Relaxed structures from a DFT study of the reaction C2H2* → 2 CH* on Rh(111) precovered with 4.0 C per nm²

They can include metastable forms and reference structures, such as a clean host or a free molecule. Learned potentials proposed many of the starting structures, and made any amorphous part.

A slab (C4Rh64), relaxed in rev-vdW-DF2 with the first 32 atoms held:
68
Lattice="10.7803 0 0 -5.3901 9.336 0 0 0 22.5" pbc="T T F"
Rh 0 1.556 6
Rh 2.695 1.556 6
Rh 5.39 1.556 6
Rh 8.085 1.556 6
Rh -1.347 3.89 6
Rh 1.347 3.89 6
Rh 4.043 3.89 6
Rh 6.738 3.89 6
Rh -2.695 6.224 6
Rh 0 6.224 6
Rh 2.695 6.224 6
Rh 5.39 6.224 6
Rh -4.043 8.558 6
Rh -1.348 8.558 6
Rh 1.348 8.558 6
Rh 4.043 8.558 6
Rh 1.347 0.778 8.2
Rh 4.043 0.778 8.2
Rh 6.738 0.778 8.2
Rh 9.433 0.778 8.2
Rh 0 3.112 8.2
Rh 2.695 3.112 8.2
Rh 5.39 3.112 8.2
Rh 8.085 3.112 8.2
Rh -1.347 5.446 8.2
Rh 1.347 5.446 8.2
Rh 4.043 5.446 8.2
Rh 6.738 5.446 8.2
Rh -2.695 7.78 8.2
Rh 0 7.78 8.2
Rh 2.695 7.78 8.2
Rh 5.39 7.78 8.2
Rh 1.345 2.336 10.349
Rh 5.386 4.674 10.348
Rh 1.341 7.002 10.347
Rh 0.003 0.003 10.368
Rh 2.689 0.005 10.367
Rh -1.345 2.341 10.367
Rh 4.043 2.341 10.375
Rh 6.728 2.34 10.366
Rh -2.699 4.676 10.367
Rh 0.006 4.666 10.377
Rh 2.694 4.667 10.383
Rh -1.347 7.006 10.369
Rh 4.03 7 10.372
Rh 6.733 7 10.373
Rh -0.006 9.332 10.365
Rh 2.694 9.328 10.371
Rh 5.393 1.52 12.542
Rh -1.39 3.905 12.546
Rh 4.058 8.592 12.544
Rh -0.089 1.526 12.605
Rh 2.746 1.551 12.602
Rh 8.072 1.557 12.55
Rh 6.804 3.847 12.603
Rh 1.328 3.925 12.605
Rh 4.022 3.867 12.602
Rh -0.045 6.182 12.607
Rh 2.716 6.224 12.601
Rh 5.359 6.286 12.606
Rh 1.343 8.638 12.608
Rh -2.677 6.182 12.659
Rh -4.106 8.567 12.664
Rh -1.329 8.606 12.657
C 1.33 2.317 13.581
C 5.409 4.676 13.584
C 1.328 7.017 13.595
C -2.707 7.787 13.659
